Relaxed crystal structures

CoCrF6 (I4/m), relaxed in r2SCAN+U:
{"group": "I4/m", "cell": {"a": 5.251, "c": 7.551}, "sites": [["Co", "2a", 0, 0, 0], ["Cr", "2b", 0, 0, 0.5], ["F", "4e", 0, 0, 0.247], ["F", "8h", 0.1905, 0.316, 0]]}

Na3CoF6 (P-1), relaxed in r2SCAN+U:
{"group": "P-1", "cell": {"a": 5.623, "b": 5.625, "c": 5.628, "alpha": 119.62, "beta": 90.53, "gamma": 119.69}, "sites": [["Na", "1a", 0, 0, 0], ["Na", "2i", 0.17, 0.4502, 0.7258], ["Co", "1f", 0.5, 0, 0.5], ["F", "2i", 0.2485, 0.5405, 0.1624], ["F", "2i", 0.2532, 0.0898, 0.3859], ["F", "2i", 0.2526, 0.8752, 0.709]]}
